Relaxed structures: Pm-3m RuAl(110) on Fm-3m NaCl(100)

6 cells of RuAl(110) on 5 of NaCl(100), with [001] along [01-3]; the film is strained by +4.2% and −1.8% in the plane and −0.2% along its normal. The learned potential PET-MAD placed the film on the substrate, for up to three pairs of terminations. DFT then relaxed up to 6 Å on each side of the interface, with the rest of the substrate held and the rest of the film rigid, and the same atoms of each slab alone.

The interface (36 Al, 35 Cl, 35 Na and 36 Ru atoms), relaxed in r2SCAN+rVV10:
142
Lattice="3.9255 7.8509 0 -7.8509 3.9255 0 0 0 43.2" pbc="T T F"
Cl -1.96 1.96 6.607
Cl -5.885 5.886 6.607
Cl -1.96 5.886 6.607
Cl 1.966 5.886 6.607
Cl -1.96 9.811 6.607
Na -7.848 3.925 6.713
Na -3.922 3.925 6.713
Na 0.003 3.924 6.713
Na -3.922 7.85 6.713
Na 0.003 7.85 6.713
Na -1.952 1.968 9.421
Na -5.877 5.893 9.421
Na -1.952 5.893 9.421
Na 1.974 5.893 9.421
Na -1.952 9.819 9.421
Cl -7.848 3.925 9.452
Cl -3.923 3.925 9.452
Cl 0.002 3.925 9.452
Cl -3.923 7.85 9.452
Cl 0.003 7.85 9.452
Na 0 0 12.219
Cl -1.963 1.963 12.219
Na -3.926 3.925 12.219
Na 0 3.925 12.219
Cl -5.888 5.888 12.219
Cl -1.963 5.888 12.219
Cl 1.963 5.888 12.219
Na -3.925 7.851 12.219
Na 0 7.851 12.219
Cl -1.963 9.814 12.219
Cl 0 0 14.995
Na -1.963 1.963 14.995
Cl -3.926 3.925 14.995
Cl 0 3.925 14.995
Na -5.888 5.888 14.995
Na -1.963 5.888 14.995
Na 1.963 5.888 14.995
Cl -3.925 7.851 14.995
Cl 0 7.851 14.995
Na -1.963 9.814 14.995
Na 0 0 17.771
Cl -1.963 1.963 17.771
Na -3.926 3.925 17.771
Na 0 3.925 17.771
Cl -5.888 5.888 17.771
Cl -1.963 5.888 17.771
Cl 1.963 5.888 17.771
Na -3.925 7.851 17.771
Na 0 7.851 17.771
Cl -1.963 9.814 17.771
Cl -3.929 3.887 20.543
Cl -0.004 3.923 20.538
Na -5.882 5.89 20.471
Na -1.976 5.886 20.467
Cl 3.908 7.831 20.55
Cl -3.929 7.89 20.545
Cl 0.009 7.87 20.548
Na -1.967 9.814 20.549
Na -1.948 1.964 20.565
Na 1.938 5.885 20.566
Cl -5.892 5.921 23.133
Cl -1.971 5.855 23.126
Na -0.008 3.924 23.34
Na -7.816 3.956 23.282
Na -3.96 3.979 23.312
Na -3.904 7.798 23.318
Na -0.053 7.817 23.281
Cl -1.967 9.821 23.447
Cl -1.925 1.895 23.487
Cl 1.901 5.947 23.484
Ru -1.295 1.383 26.142
Ru 1.216 6.431 26.141
Al -6.538 5.487 26.237
Al -1.39 6.235 26.229
Ru -5.332 3.122 26.255
Al -2.729 3.595 26.315
Ru -3.966 5.865 26.252
Al -5.216 8.137 26.314
Ru -2.609 8.597 26.269
Al 0.076 8.735 26.345
Al -4.085 10.847 26.344
Ru -0.044 3.896 26.405
Al -4.632 4.548 28.31
Ru -1.993 4.889 28.335
Ru -5.947 6.841 28.336
Al -3.308 7.179 28.314
Al 1.92 7.828 28.257
Ru -3.319 2.268 28.365
Al -0.721 2.562 28.382
Ru -7.245 4.243 28.356
Al 0.633 5.244 28.377
Ru -0.693 7.485 28.354
Ru -4.619 9.462 28.364
Al -2.006 9.791 28.396
Ru -1.365 1.266 30.427
Ru -5.273 3.261 30.439
Al -2.653 3.58 30.434
Ru -0.043 3.903 30.445
Al -6.59 5.543 30.438
Ru -3.97 5.864 30.414
Al -1.349 6.187 30.437
Ru 1.278 6.538 30.426
Al -5.284 8.15 30.434
Ru -2.664 8.469 30.44
Al -0.056 8.809 30.439
Al -3.957 10.771 30.439
Ru -3.314 2.267 32.538
Al -0.698 2.594 32.523
Ru -7.24 4.229 32.538
Al -4.624 4.556 32.523
Ru -2.006 4.883 32.538
Al 0.611 5.21 32.523
Ru -5.931 6.846 32.538
Al -3.315 7.173 32.523
Ru -0.697 7.5 32.538
Al 1.919 7.827 32.523
Ru -4.623 9.463 32.538
Al -2.006 9.79 32.523
Ru -1.351 1.285 34.602
Ru -5.276 3.248 34.602
Al -2.66 3.575 34.627
Ru -0.042 3.902 34.602
Al -6.586 5.538 34.627
Ru -3.968 5.865 34.602
Al -1.352 6.192 34.627
Ru 1.266 6.519 34.602
Al -5.277 8.155 34.627
Ru -2.659 8.482 34.602
Al -0.043 8.809 34.627
Al -3.969 10.772 34.627
Ru -3.311 2.268 36.682
Al -0.696 2.595 36.679
Ru -7.237 4.23 36.682
Al -4.622 4.558 36.679
Ru -2.003 4.885 36.682
Al 0.612 5.212 36.679
Ru -5.928 6.847 36.682
Al -3.313 7.175 36.679
Ru -0.694 7.502 36.682
Al 1.921 7.829 36.679
Ru -4.62 9.464 36.682
Al -2.005 9.792 36.679

The strained slab of Pm-3m RuAl(110) alone (36 Al and 36 Ru atoms), relaxed in r2SCAN+rVV10:
72
Lattice="3.9255 7.8509 0 -7.8509 3.9255 0 0 0 24" pbc="T T F"
Ru -1.348 1.284 6.802
Ru -5.274 3.246 6.802
Al -2.657 3.574 6.767
Ru -0.04 3.901 6.802
Al -6.582 5.536 6.767
Ru -3.965 5.863 6.802
Al -1.348 6.191 6.767
Ru 1.269 6.518 6.802
Al -5.274 8.153 6.767
Ru -2.657 8.48 6.802
Al -0.04 8.808 6.767
Al -3.965 10.77 6.767
Ru -3.311 2.265 8.861
Al -0.694 2.592 8.871
Ru -7.237 4.228 8.861
Al -4.62 4.555 8.871
Ru -2.003 4.882 8.861
Al 0.614 5.209 8.871
Ru -5.928 6.845 8.861
Al -3.311 7.172 8.871
Ru -0.694 7.499 8.861
Al 1.923 7.826 8.871
Ru -4.62 9.462 8.861
Al -2.003 9.789 8.871
Al -2.658 3.574 10.946
Al -6.583 5.537 10.946
Al -1.35 6.191 10.946
Al -5.275 8.153 10.946
Al -0.041 8.808 10.946
Al -3.966 10.77 10.946
Ru -1.349 1.284 10.952
Ru -5.275 3.247 10.952
Ru -0.041 3.901 10.952
Ru -3.966 5.863 10.952
Ru 1.268 6.518 10.952
Ru -2.658 8.48 10.952
Al -0.696 2.592 13.037
Al -4.621 4.554 13.037
Al 0.613 5.209 13.037
Al -3.313 7.171 13.037
Al 1.921 7.826 13.037
Al -2.004 9.789 13.037
Ru -3.312 2.265 13.053
Ru -7.237 4.228 13.053
Ru -2.003 4.882 13.053
Ru -5.929 6.845 13.053
Ru -0.695 7.499 13.053
Ru -4.62 9.461 13.053
Ru -1.349 1.284 15.117
Ru -5.274 3.246 15.117
Al -2.658 3.573 15.141
Ru -0.04 3.901 15.117
Al -6.583 5.536 15.141
Ru -3.966 5.863 15.117
Al -1.349 6.19 15.141
Ru 1.269 6.518 15.117
Al -5.275 8.153 15.141
Ru -2.657 8.48 15.117
Al -0.041 8.807 15.141
Al -3.966 10.77 15.141
Ru -3.309 2.266 17.197
Al -0.694 2.594 17.194
Ru -7.234 4.229 17.197
Al -4.619 4.557 17.194
Ru -2 4.883 17.197
Al 0.615 5.211 17.194
Ru -5.926 6.845 17.197
Al -3.311 7.173 17.194
Ru -0.692 7.5 17.197
Al 1.923 7.828 17.194
Ru -4.617 9.463 17.197
Al -2.002 9.79 17.194
